Relaxed structures from a DFT study of these cases:
- an O vacancy with added F near the interface of amorphous HfO2 on amorphous SiO2
- an O vacancy near the interface of amorphous HfO2 on amorphous SiO2

They can include metastable forms and reference structures, such as a clean host or a free molecule. Learned potentials proposed many of the starting structures, and made any amorphous part.

A periodic cell (FHf40O150Si35, net moment 1 μB), relaxed in r2SCAN:
226
Lattice="11 0 0 0 11 0 0 0 24.3671" pbc="T T T"
O 7.065 3.67 0.075
Hf 8.018 7.362 0.087
Si 8.018 2.333 0.158
Hf 3.263 10.701 0.282
O 0.774 8.625 0.481
O 1.2 3.269 0.612
O 7.048 1.184 0.832
O 9.338 2.773 1.042
Hf 4.306 7.552 0.955
Hf 10.572 4.637 1.104
O 6.222 7.994 1.218
O 1.527 0.23 1.302
O 8.723 5.778 1.317
Hf 10.765 10.227 1.255
O 9.043 8.688 1.375
Hf 7.291 10.096 1.475
O 3.936 0.815 1.91
O 3.431 9.256 1.918
O 9.081 0.146 1.975
Hf 2.204 2.068 2.108
O 0.589 5.869 2.318
O 4.086 3.287 2.43
O 3.343 6.675 2.504
Hf 5.62 1.902 2.666
O 7.372 2.885 2.824
O 5.881 10.805 2.936
O 0.242 1.636 3.027
Hf 7.778 4.869 2.959
O 0.194 9.081 2.975
Hf 9.273 1.901 3.108
O 9.764 4.139 3.158
Hf 1.619 7.63 3.33
O 7.574 9.139 3.276
O 5.816 5.382 3.413
Hf 9.334 8.208 3.42
O 1.727 3.599 3.543
Hf 3.794 4.945 3.598
Hf 3.747 10.437 3.556
O 2.526 0.969 3.96
O 8.188 6.576 4.052
Hf 0.275 5.018 4.323
O 8.263 0.587 4.376
O 10.854 7.09 4.461
O 2.767 8.783 4.524
O 5.3 1.743 4.595
O 2.115 5.983 4.668
Hf 6.803 10.056 4.887
Hf 1.092 1.951 5.024
O 7.519 4.275 5.055
O 9.971 2.461 5.207
O 4.803 10.145 5.217
O 3.871 3.94 5.349
O 9.167 8.963 5.316
Hf 6.502 6.15 5.356
O 4.473 6.341 5.527
O 6.274 8.135 5.515
O 0.265 0.186 5.659
O 1.265 3.884 5.869
O 10.193 5.294 6.044
Hf 9.205 0.547 6.154
Hf 4.213 8.387 6.181
Hf 4.473 2.245 6.349
Hf 9.733 7.343 6.41
Hf 8.815 3.853 6.508
O 2.466 1.666 6.609
Hf 2.814 5.256 6.629
O 7.358 10.745 6.717
O 7.958 5.996 6.843
O 0.467 8.073 7.131
O 8.334 1.999 7.167
Hf 0.861 10.105 7.216
O 2.823 9.769 7.314
O 4.919 0.608 7.522
O 3.183 7.081 7.479
O 5.934 2.979 7.582
O 9.873 10.474 7.75
O 0.145 3.101 7.852
O 3.438 3.734 7.948
F 8.576 8.096 7.87
O 5.116 8.774 7.944
O 1.275 5.555 8.004
O 5.713 5.816 8.246
Hf 6.774 1.049 8.261
Hf 1.908 2.249 8.525
O 8.83 4.196 8.564
O 0.983 0.46 8.714
Hf 1.681 7.434 8.84
Hf 7.77 6.073 8.887
Hf 4.044 10.37 8.952
Hf 10.842 4.623 9.209
Hf 5.119 4.072 9.274
O 9.811 6.427 9.261
Hf 4.892 7.393 9.404
O 3.425 1.329 9.507
O 8.47 1.139 9.636
O 0.403 8.937 9.582
O 6.103 10.494 9.601
O 3.166 8.564 9.668
Hf 10.118 10.791 9.743
O 6.91 7.569 9.893
O 6.01 2.251 10.043
O 3.696 5.862 9.97
O 1.413 3.522 10.248
O 6.916 4.67 10.195
Hf 8.035 2.967 10.536
O 1.047 6.262 10.5
O 9.065 9.281 10.669
O 9.905 3.721 10.895
Hf 10.37 7.65 10.885
O 4.014 3.689 11.044
Hf 7.058 9.368 10.985
O 10.867 0.902 11.139
O 5.108 8.384 11.322
O 3.897 10.64 11.289
Hf 4.243 1.712 11.41
Hf 2.577 5.087 11.486
Hf 0.304 2.616 11.889
O 8.955 6.636 11.911
Si 4.171 9.359 12.232
O 7.339 10.888 12.18
O 2.4 1.913 12.345
O 7.923 2.436 12.405
O 0.338 7.906 12.557
O 5.485 1.622 12.913
Si 7.048 1.218 13.039
O 1.039 4.373 12.966
O 3.481 5.943 13.024
O 7.241 8.223 12.986
O 2.906 8.726 13.011
Si 8.371 7.066 13.328
O 5.193 9.777 13.456
Si 1.869 1.458 13.845
O 0.344 1.948 13.782
O 1.971 10.887 14.012
Si 0.04 7.633 14.11
O 7.693 5.865 14.165
Si 6.16 8.7 14.164
O 9.654 4.176 14.252
O 9.437 7.811 14.305
Si 0.247 4.591 14.415
Si 4.324 6.067 14.389
O 5.359 7.338 14.449
Si 2.282 9.372 14.374
O 7.469 0.947 14.58
O 5.068 4.633 14.608
O 0.427 6.173 14.645
O 2.826 2.189 14.9
O 0.939 8.685 14.93
Si 8.405 4.766 15.128
O 7.065 9.409 15.305
O 3.369 9.311 15.564
O 7.23 3.81 15.739
Si 7.706 10.873 15.74
O 0.725 3.917 15.804
O 3.463 6.299 15.762
Si 5.614 3.92 15.964
O 9.268 10.924 16.209
O 4.97 2.459 16.282
Si 3.416 2.019 16.392
O 9.135 5.461 16.389
O 0.345 1.467 16.84
O 3.1 0.536 16.924
Si 3.382 9.963 17.036
O 6.931 0.287 17.09
Si 0.921 2.985 17.103
O 5.082 4.833 17.218
Si 4.194 6.204 17.213
Si 10.043 0.679 17.425
O 2.523 2.963 17.366
O 5.287 7.367 17.486
O 4.83 9.868 17.649
Si 8.932 5.735 17.956
O 2.415 9.105 18.001
O 9.181 1.831 18.209
O 7.601 6.549 18.192
Si 6.212 10.382 18.195
O 3.077 6.471 18.357
O 0.182 3.508 18.455
O 10.188 6.591 18.477
Si 6.435 7.52 18.615
O 7.02 9.032 18.593
O 10.394 10.591 18.578
O 8.729 4.358 18.766
Si 9.712 3.123 19.044
Si 2.606 7.879 19.051
O 5.98 0.272 19.502
O 1.203 7.628 19.74
Si 10.663 7.249 19.862
O 5.91 7.088 20.091
Si 9.91 10.221 20.083
O 3.648 8.346 20.215
O 9.86 8.614 20.223
O 8.445 10.805 20.423
Si 7.028 0.528 20.685
O 9.697 2.873 20.659
O 7.211 2.118 20.79
O 10.453 6.162 21.054
Si 4.729 7.529 21.11
O 10.96 10.896 21.127
Si 8.382 2.862 21.612
O 3.95 6.257 21.745
O 7.833 4.328 22.005
O 6.348 10.981 22.032
O 5.404 8.5 22.239
O 1.049 7.481 22.538
Si 0.441 0.301 22.607
O 0.99 1.844 22.638
Si 10.671 6.561 22.612
O 5.214 4.181 22.677
O 2.61 4.072 22.815
Si 3.893 5.104 22.902
O 8.577 2.045 23.014
Si 6.104 9.745 23.008
O 1.745 10.249 22.95
Si 6.701 4.607 23.142
O 9.433 7.432 23.121
O 6.753 6.147 23.534
Si 1.61 8.625 23.493
Si 1.964 2.779 23.562
O 10.824 5.317 23.643
O 7.476 9.347 23.788
O 10.411 10.946 23.769
O 3.186 8.556 23.876
O 3.063 1.758 24.184
O 3.949 5.866 24.323
O 5.208 10.276 24.263

A periodic cell (FHf40O150Si35, net moment 1 μB), relaxed in r2SCAN:
226
Lattice="11 0 0 0 11 0 0 0 24.3671" pbc="T T T"
O 7.032 3.675 0.065
Si 7.987 2.356 0.18
Hf 8.035 7.324 0.163
Hf 3.318 10.748 0.216
O 1.205 3.24 0.574
O 0.816 8.717 0.6
O 7.011 1.239 0.901
Hf 4.322 7.579 0.885
O 9.294 2.77 1.093
Hf 10.584 4.58 1.156
O 6.235 7.996 1.188
O 1.639 0.251 1.267
O 9.046 8.702 1.387
Hf 7.247 10.072 1.425
Hf 10.81 10.393 1.412
O 8.712 5.819 1.529
O 3.972 0.881 1.879
O 3.466 9.271 1.855
O 8.97 0.112 2
Hf 2.211 2.074 2.084
O 0.651 5.812 2.286
O 4.131 3.368 2.526
O 3.434 6.685 2.461
Hf 5.625 1.952 2.708
O 0.114 1.298 2.914
O 5.832 10.775 2.903
O 7.357 2.988 2.988
O 0.192 9.097 3.016
Hf 9.211 1.848 3.122
O 9.802 4.067 3.246
Hf 1.617 7.581 3.217
O 7.496 9.045 3.236
Hf 7.9 4.945 3.261
O 1.458 3.381 3.433
Hf 9.327 8.239 3.394
Hf 3.701 10.429 3.495
O 5.981 5.481 3.646
Hf 4.014 5.084 3.677
O 2.504 0.958 3.924
O 8.137 0.537 4.389
Hf 0.369 4.92 4.352
O 8.345 6.644 4.356
O 10.897 7.045 4.382
O 2.776 8.715 4.441
O 5.326 1.698 4.631
O 2.171 5.937 4.574
Hf 6.666 10.029 4.727
Hf 1.119 1.906 5.046
O 9.972 2.244 5.212
O 4.696 10.174 5.198
O 3.89 3.879 5.322
O 9.258 9.088 5.277
O 7.639 4.402 5.487
O 6.133 8.152 5.453
O 4.46 6.292 5.551
O 0.3 0.115 5.826
O 1.278 3.826 5.837
Hf 6.526 6.193 5.75
O 10.143 5.23 6.04
Hf 9.253 0.259 6.052
Hf 4.119 8.382 6.13
Hf 9.844 7.247 6.196
Hf 4.486 2.218 6.382
O 2.463 1.646 6.632
Hf 2.757 5.147 6.569
F 7.31 10.446 6.607
Hf 9.045 3.534 6.668
O 8.052 6.852 7.046
O 8.255 1.698 7.123
O 0.476 7.971 7.087
O 2.732 9.769 7.299
O 3.171 7.028 7.431
Hf 0.748 10.003 7.462
O 5.023 0.588 7.566
O 5.907 3.022 7.615
O 9.716 10.296 7.795
O 3.415 3.72 7.938
O 5.073 8.848 7.923
O 10.892 3.069 7.983
O 1.254 5.458 8.005
O 5.841 5.872 8.013
Hf 6.731 1.185 8.515
Hf 1.753 2.269 8.483
O 8.731 4.309 8.531
O 0.743 0.545 8.771
Hf 1.702 7.333 8.795
Hf 7.808 6.165 8.94
Hf 3.905 10.368 8.909
Hf 5.071 4.133 9.231
Hf 10.793 4.665 9.241
O 9.819 6.557 9.215
O 7.635 10.371 9.161
Hf 4.908 7.438 9.349
O 3.287 1.3 9.436
O 0.506 8.887 9.461
O 3.175 8.507 9.64
O 8.497 1.673 9.713
Hf 9.734 0.023 9.755
O 6.944 7.709 9.793
O 3.778 5.838 9.901
O 5.709 10.761 9.985
O 5.976 2.387 10.074
O 1.352 3.511 10.23
O 6.782 4.87 10.232
O 1.077 6.227 10.48
Hf 7.958 3.268 10.75
O 9.206 9.344 10.837
Hf 10.463 7.759 10.873
O 3.95 3.644 10.978
O 9.878 3.865 10.985
Hf 7.099 9.463 10.951
O 10.691 0.929 11.193
Hf 4.188 1.639 11.323
O 5.12 8.4 11.259
O 3.662 10.589 11.31
Hf 2.576 5.059 11.459
O 9.012 6.659 11.823
Hf 0.272 2.611 11.889
O 7.497 0.02 12.111
Si 4.164 9.336 12.195
O 2.369 1.898 12.303
O 0.451 7.864 12.548
O 7.772 2.609 12.557
O 5.425 1.524 12.827
O 7.309 8.252 12.92
Si 7.011 1.248 13.032
O 1.072 4.361 12.97
O 3.505 5.927 12.964
O 2.988 8.662 13.075
Si 8.434 7.084 13.249
O 5.269 9.794 13.341
Si 1.881 1.438 13.816
O 0.355 1.927 13.778
O 2.024 10.867 13.995
O 7.739 5.885 14.082
Si 0.109 7.618 14.096
Si 6.204 8.703 14.083
O 9.501 7.807 14.238
O 9.681 4.197 14.251
Si 4.349 6.083 14.325
O 5.392 7.346 14.343
Si 0.279 4.587 14.418
Si 2.337 9.36 14.396
O 7.401 0.937 14.572
O 5.091 4.653 14.563
O 0.478 6.165 14.664
O 2.833 2.184 14.867
O 0.983 8.678 14.935
Si 8.422 4.81 15.098
O 7.071 9.39 15.263
O 3.414 9.321 15.599
O 7.245 3.858 15.712
O 3.505 6.346 15.703
Si 7.648 10.867 15.732
O 0.715 3.892 15.811
Si 5.627 3.952 15.931
O 4.979 2.494 16.24
O 9.191 10.926 16.256
Si 3.432 2.035 16.358
O 9.115 5.536 16.367
O 0.321 1.435 16.848
O 3.161 0.552 16.908
O 6.784 0.274 17.029
Si 0.915 2.951 17.104
Si 3.364 9.975 17.073
O 5.078 4.857 17.18
Si 4.241 6.26 17.154
O 2.52 2.945 17.346
O 5.398 7.369 17.383
Si 10.016 0.661 17.452
O 4.749 9.81 17.814
Si 8.962 5.741 17.953
O 2.326 9.152 18.002
O 9.16 1.81 18.242
Si 6.165 10.387 18.205
O 3.14 6.571 18.302
O 7.675 6.589 18.283
O 0.186 3.468 18.465
O 10.251 6.532 18.502
Si 6.468 7.551 18.584
O 7.041 9.069 18.559
O 10.39 10.582 18.608
O 8.735 4.34 18.714
Si 2.598 7.927 19.043
Si 9.707 3.112 19.05
O 5.987 0.307 19.497
O 1.234 7.586 19.774
Si 10.69 7.214 19.89
O 5.872 7.137 20.035
Si 9.897 10.192 20.108
O 3.628 8.41 20.213
O 9.877 8.582 20.222
O 8.424 10.764 20.429
Si 7.029 0.523 20.69
O 9.686 2.894 20.67
O 7.219 2.107 20.817
O 10.48 6.15 21.104
Si 4.705 7.557 21.076
O 10.893 10.871 21.198
Si 8.379 2.87 21.635
O 3.927 6.269 21.678
O 7.82 4.336 22.009
O 6.336 10.96 22.027
O 5.404 8.478 22.237
O 0.97 1.853 22.611
O 5.198 4.214 22.646
Si 0.407 0.314 22.657
Si 10.648 6.554 22.668
O 1.012 7.489 22.654
O 2.584 4.094 22.768
Si 3.867 5.128 22.848
O 8.572 2.058 23.044
Si 6.137 9.71 22.994
O 1.713 10.269 22.972
Si 6.682 4.619 23.141
O 9.398 7.418 23.146
Si 1.969 2.783 23.51
O 6.758 6.147 23.571
Si 1.58 8.666 23.569
O 10.752 5.303 23.707
O 3.185 8.603 23.837
O 7.51 9.318 23.766
O 10.432 0.015 23.884
O 3.107 1.773 24.079
O 3.914 5.903 24.258
O 5.277 10.251 24.282

A periodic cell (FHf40O150Si35, net moment 1 μB), relaxed in r2SCAN:
226
Lattice="11 0 0 0 11 0 0 0 24.3671" pbc="T T T"
O 7.115 3.678 0.103
Hf 8.09 7.37 0.111
Si 8.091 2.355 0.177
Hf 3.313 10.708 0.264
O 0.845 8.629 0.482
O 1.253 3.282 0.567
O 7.118 1.2 0.843
Hf 4.386 7.576 0.931
O 9.41 2.8 1.054
Hf 10.667 4.66 1.141
O 6.306 8.023 1.237
O 1.589 0.243 1.309
O 8.794 5.771 1.299
Hf 10.835 10.232 1.254
O 9.121 8.694 1.399
Hf 7.381 10.099 1.484
O 4.019 0.826 1.865
O 3.492 9.269 1.897
O 9.168 0.175 1.985
Hf 2.294 2.112 2.066
O 0.633 5.958 2.331
O 4.205 3.293 2.353
O 3.424 6.684 2.463
Hf 5.722 1.911 2.582
O 7.463 2.903 2.832
Hf 7.839 4.893 2.934
O 5.97 10.816 2.898
O 0.335 1.737 3.023
O 0.281 9.105 2.984
Hf 9.365 1.939 3.115
O 9.843 4.186 3.186
Hf 1.705 7.637 3.286
O 7.685 9.177 3.305
O 1.866 3.696 3.388
O 5.875 5.409 3.362
Hf 3.822 4.922 3.533
Hf 9.442 8.234 3.47
Hf 3.824 10.482 3.522
O 2.642 1.052 3.942
O 8.256 6.609 4.013
O 8.363 0.621 4.397
Hf 0.344 5.085 4.39
O 5.414 1.743 4.529
O 10.948 7.136 4.536
O 2.894 8.785 4.479
O 2.207 6.044 4.63
Hf 6.891 10.113 4.873
Hf 1.2 2.111 4.985
O 7.54 4.331 5.053
O 10.02 2.509 5.232
O 4.895 10.186 5.169
O 3.969 3.985 5.32
Hf 6.559 6.218 5.288
O 9.296 9.007 5.364
O 6.345 8.202 5.513
O 0.369 0.282 5.588
O 4.554 6.381 5.57
O 1.319 3.981 5.822
O 10.151 5.353 6.096
Hf 4.28 8.419 6.117
Hf 9.332 0.587 6.158
Hf 4.536 2.248 6.229
Hf 8.82 3.862 6.477
Hf 9.799 7.408 6.529
O 2.544 1.748 6.553
Hf 2.828 5.277 6.598
O 7.496 10.705 6.733
O 7.84 6.101 6.919
O 2.983 9.783 7.024
O 8.354 1.994 7.146
Hf 1.047 10.135 7.055
O 0.562 8.146 7.203
O 4.942 0.627 7.462
O 5.977 2.939 7.524
O 3.261 7.123 7.547
O 10.199 10.687 7.811
O 3.439 3.796 7.944
F 8.739 8.342 7.901
O 1.274 5.573 8.006
O 5.131 8.913 8.016
O 0.147 2.909 8.092
Hf 6.814 1.002 8.184
Hf 1.982 2.3 8.493
O 8.808 4.144 8.528
O 5.545 5.727 8.48
O 1.707 0.241 8.638
Hf 3.787 10.543 8.823
Hf 7.668 5.952 8.946
Hf 1.699 7.377 8.979
Hf 5.143 3.846 9.231
Hf 10.836 4.584 9.177
O 9.688 6.396 9.207
Hf 4.776 7.444 9.395
O 3.639 1.61 9.531
O 6.053 10.372 9.499
O 8.459 0.962 9.602
O 3.081 8.766 9.573
O 0.329 8.832 9.741
Hf 10.102 10.611 9.788
O 6.837 7.538 9.859
O 6.112 2.118 10.021
O 3.282 6.253 10.098
O 6.931 4.504 10.203
O 1.469 3.544 10.297
Hf 8.102 2.839 10.462
O 0.819 6.128 10.527
O 8.989 9.208 10.775
O 0.015 0.897 10.887
O 9.914 3.69 10.865
Hf 10.261 7.506 10.912
O 4.064 3.829 11.031
Hf 6.998 9.254 11.017
O 5.007 8.408 11.315
O 3.883 10.749 11.309
Hf 4.219 1.802 11.489
Hf 2.484 5.104 11.512
Hf 0.307 2.587 11.822
O 8.803 6.567 11.954
O 7.138 10.886 12.063
Si 4.107 9.43 12.216
O 8.047 2.315 12.341
O 2.394 1.953 12.387
O 0.29 7.774 12.557
O 5.533 1.76 12.941
Si 7.051 1.21 12.987
O 0.93 4.342 12.97
O 7.153 8.214 13.011
O 2.837 8.776 12.975
O 3.347 5.921 13.109
Si 8.283 7.051 13.378
O 5.119 9.794 13.471
O 0.268 1.872 13.702
Si 1.807 1.459 13.861
Si 10.986 7.594 14.115
O 1.951 10.898 14.05
Si 6.055 8.693 14.184
O 9.554 4.171 14.262
O 7.607 5.893 14.27
O 9.381 7.818 14.297
Si 0.15 4.571 14.414
Si 4.228 6.052 14.438
O 5.25 7.335 14.445
Si 2.237 9.368 14.373
O 7.513 0.843 14.491
O 5.002 4.633 14.649
O 0.342 6.144 14.697
O 2.735 2.212 14.923
O 0.887 8.673 14.898
Si 8.335 4.754 15.175
O 6.984 9.372 15.324
O 3.314 9.282 15.577
Si 7.654 10.834 15.722
O 7.167 3.777 15.761
O 0.644 3.859 15.776
O 3.413 6.287 15.837
Si 5.555 3.911 15.996
O 4.892 2.457 16.303
O 9.193 10.866 16.255
Si 3.342 2.014 16.407
O 9.098 5.41 16.435
O 0.27 1.439 16.83
O 3.041 0.518 16.907
O 6.817 0.328 17.007
Si 3.335 9.949 17.047
Si 0.844 2.959 17.093
O 5.064 4.826 17.264
Si 4.197 6.21 17.26
Si 9.985 0.647 17.443
O 2.441 2.942 17.385
O 5.311 7.372 17.45
O 4.769 9.878 17.703
Si 8.915 5.713 17.999
O 2.381 9.094 18.026
O 9.119 1.799 18.227
O 7.63 6.598 18.222
Si 6.174 10.424 18.164
O 0.103 3.499 18.431
O 3.126 6.494 18.439
O 10.203 6.527 18.511
O 7.023 9.087 18.518
Si 6.448 7.572 18.585
O 10.383 10.574 18.59
O 8.661 4.338 18.805
Si 9.653 3.1 19.05
Si 2.606 7.897 19.103
O 6.009 0.317 19.478
O 1.198 7.622 19.766
Si 10.663 7.222 19.884
O 5.912 7.17 20.061
Si 9.912 10.195 20.098
O 9.845 8.586 20.22
O 3.632 8.389 20.274
O 8.453 10.794 20.439
Si 7.041 0.531 20.684
O 9.702 2.853 20.661
O 7.223 2.118 20.828
O 10.475 6.147 21.087
Si 4.748 7.558 21.118
O 10.976 10.862 21.13
Si 8.404 2.861 21.636
O 4.002 6.252 21.719
O 7.874 4.332 22.031
O 6.348 10.961 22.013
O 5.455 8.48 22.267
O 1.101 7.482 22.536
Si 0.481 0.296 22.595
O 1.035 1.839 22.6
Si 10.723 6.566 22.636
O 5.265 4.193 22.697
O 2.661 4.075 22.78
Si 3.937 5.113 22.89
O 1.788 10.25 22.936
O 8.627 2.049 23.033
Si 6.157 9.739 23.018
O 9.493 7.454 23.136
Si 6.748 4.621 23.172
Si 2.007 2.782 23.523
Si 1.667 8.627 23.485
O 6.804 6.159 23.57
O 10.889 5.336 23.673
O 7.541 9.363 23.787
O 10.464 10.955 23.773
O 3.244 8.569 23.856
O 3.106 1.762 24.15
O 3.987 5.892 24.3
O 5.261 10.271 24.268

A periodic cell (FHf40O150Si35, charge +1), relaxed in r2SCAN:
226
Lattice="11 0 0 0 11 0 0 0 24.3671" pbc="T T T"
O 7.08 3.679 0.116
Hf 8.078 7.374 0.14
Si 8.073 2.377 0.187
Hf 3.321 10.753 0.21
O 1.24 3.31 0.545
O 0.863 8.641 0.52
O 7.118 1.227 0.898
Hf 4.382 7.596 0.904
O 9.391 2.829 1.068
Hf 10.654 4.664 1.151
O 1.621 0.262 1.318
O 8.781 5.771 1.337
O 6.297 8.054 1.261
Hf 10.856 10.273 1.26
O 9.086 8.7 1.451
Hf 7.361 10.1 1.494
O 4.029 0.892 1.813
O 3.476 9.289 1.849
O 9.174 0.177 1.991
Hf 2.305 2.176 2.031
O 0.627 5.983 2.332
O 4.24 3.335 2.404
O 3.433 6.714 2.46
Hf 5.739 1.95 2.595
O 7.469 2.958 2.889
O 5.902 10.826 2.866
O 0.34 1.761 2.971
Hf 7.868 4.938 3.001
O 0.265 9.143 2.991
Hf 9.364 1.945 3.094
O 9.855 4.213 3.238
Hf 1.639 7.628 3.198
O 1.854 3.731 3.38
O 5.917 5.43 3.413
O 7.644 9.243 3.373
Hf 3.773 10.526 3.423
Hf 9.42 8.324 3.521
Hf 3.871 4.985 3.577
O 2.673 1.126 3.904
O 8.236 6.696 4.056
O 8.314 0.658 4.366
Hf 0.352 5.132 4.425
O 2.815 8.81 4.43
O 10.922 7.176 4.534
O 5.514 1.695 4.572
O 2.202 6.09 4.642
Hf 6.747 10.247 4.839
Hf 1.214 2.131 4.938
O 4.742 10.252 5.138
O 10.065 2.435 5.197
O 7.598 4.428 5.203
O 3.952 3.935 5.329
Hf 6.598 6.311 5.343
O 9.366 9.113 5.431
O 0.411 0.238 5.474
O 4.537 6.347 5.482
O 6.186 8.299 5.511
O 1.327 3.994 5.825
Hf 4.132 8.41 5.927
Hf 9.355 0.448 6.082
O 10.146 5.402 6.145
Hf 4.531 2.198 6.223
Hf 8.966 3.738 6.443
O 2.514 1.692 6.538
Hf 2.866 5.269 6.598
Hf 9.814 7.487 6.597
O 7.458 10.667 6.689
O 7.851 6.499 6.968
Hf 1.158 10.188 6.98
O 8.4 1.899 7.096
O 3.095 9.709 7.114
O 0.663 8.205 7.197
O 5.98 2.895 7.505
O 4.914 0.627 7.553
O 3.435 7.154 7.575
O 10.346 10.772 7.768
O 3.437 3.766 7.934
O 0.144 2.958 8.025
O 1.335 5.613 7.985
Hf 6.85 0.987 8.141
F 9.033 8.595 8.059
O 8.807 4.158 8.422
Hf 1.966 2.318 8.475
O 5.565 5.669 8.451
O 5.387 9.239 8.484
O 1.76 0.244 8.63
Hf 7.668 5.904 8.915
Hf 3.733 10.61 8.943
Hf 1.725 7.415 8.97
Hf 10.841 4.61 9.14
Hf 5.152 3.774 9.225
O 9.677 6.394 9.2
O 6.224 10.118 9.32
Hf 4.777 7.381 9.415
O 8.435 0.89 9.559
O 3.607 1.672 9.577
O 3.11 8.747 9.594
Hf 10.096 10.543 9.726
O 0.357 8.805 9.77
O 6.848 7.458 9.873
O 6.108 2.049 10.003
O 3.308 6.24 10.13
O 6.946 4.425 10.173
O 1.456 3.534 10.267
Hf 8.094 2.762 10.46
O 0.836 6.112 10.488
O 10.984 0.874 10.799
O 9.899 3.658 10.788
O 9.039 9.174 10.841
Hf 10.288 7.471 10.937
O 4.075 3.828 11.057
Hf 7.067 9.123 11.089
O 3.955 10.734 11.25
O 5.033 8.375 11.312
Hf 4.208 1.823 11.534
Hf 2.466 5.084 11.524
Hf 0.285 2.549 11.776
O 8.803 6.564 11.978
O 7.074 10.852 11.96
Si 4.144 9.418 12.196
O 8.069 2.231 12.322
O 2.363 1.896 12.372
O 0.337 7.684 12.571
O 0.892 4.301 12.938
O 2.853 8.802 12.944
Si 7.046 1.132 12.952
O 5.548 1.738 12.952
O 3.297 5.901 13.125
O 7.171 8.194 13.057
Si 8.308 7.028 13.421
O 5.144 9.779 13.459
O 0.223 1.84 13.652
Si 1.757 1.423 13.854
Si 0.022 7.534 14.132
O 1.88 10.862 14.055
O 9.52 4.144 14.247
Si 6.035 8.662 14.212
O 7.606 5.889 14.31
O 9.422 7.798 14.311
O 7.527 0.723 14.434
Si 0.121 4.516 14.399
Si 4.195 6.027 14.446
O 5.217 7.309 14.416
Si 2.255 9.349 14.366
O 4.976 4.612 14.642
O 0.342 6.078 14.711
O 2.699 2.176 14.902
O 0.944 8.597 14.906
Si 8.321 4.721 15.193
O 6.956 9.315 15.367
O 3.35 9.293 15.555
O 0.608 3.786 15.748
Si 7.634 10.787 15.725
O 7.142 3.745 15.752
O 3.396 6.274 15.848
Si 5.53 3.89 15.993
O 4.855 2.442 16.286
O 9.16 10.832 16.281
Si 3.308 1.993 16.393
O 9.098 5.352 16.454
O 0.239 1.404 16.837
O 3.012 0.499 16.898
O 6.765 0.327 16.969
Si 3.325 9.934 17.043
Si 0.81 2.925 17.09
O 5.056 4.812 17.26
Si 4.191 6.198 17.267
O 2.408 2.922 17.369
O 5.304 7.366 17.433
Si 9.957 0.62 17.462
O 4.739 9.876 17.743
Si 8.9 5.691 18.011
O 2.362 9.056 17.992
O 9.093 1.773 18.249
O 7.622 6.596 18.201
Si 6.156 10.431 18.155
O 0.07 3.481 18.422
O 3.132 6.48 18.455
O 10.188 6.502 18.529
O 7.022 9.097 18.486
Si 6.446 7.581 18.562
O 10.368 10.548 18.603
O 8.63 4.323 18.826
Si 9.627 3.084 19.06
Si 2.595 7.886 19.099
O 6.019 0.33 19.467
O 1.19 7.607 19.77
Si 10.655 7.209 19.894
O 5.911 7.199 20.045
Si 9.897 10.178 20.11
O 9.835 8.57 20.239
O 3.619 8.405 20.264
O 8.445 10.786 20.457
Si 7.038 0.536 20.683
O 9.688 2.854 20.677
O 7.213 2.122 20.842
O 10.465 6.146 21.111
Si 4.744 7.578 21.101
O 10.961 10.854 21.139
Si 8.389 2.871 21.649
O 4 6.271 21.7
O 6.339 10.965 22.012
O 7.857 4.341 22.055
O 5.458 8.481 22.269
Si 0.462 0.313 22.592
O 1.005 1.859 22.585
O 1.076 7.506 22.558
O 2.631 4.109 22.75
O 5.241 4.212 22.706
Si 10.704 6.582 22.652
Si 3.915 5.138 22.871
Si 6.162 9.742 23.014
O 1.771 10.274 22.951
O 8.611 2.058 23.052
Si 6.723 4.631 23.188
O 9.475 7.465 23.164
Si 1.982 2.814 23.487
Si 1.659 8.646 23.499
O 6.784 6.165 23.613
O 10.868 5.356 23.7
O 3.243 8.596 23.828
O 7.54 9.37 23.803
O 10.459 10.976 23.786
O 3.089 1.801 24.112
O 3.948 5.918 24.284
O 5.268 10.282 24.268
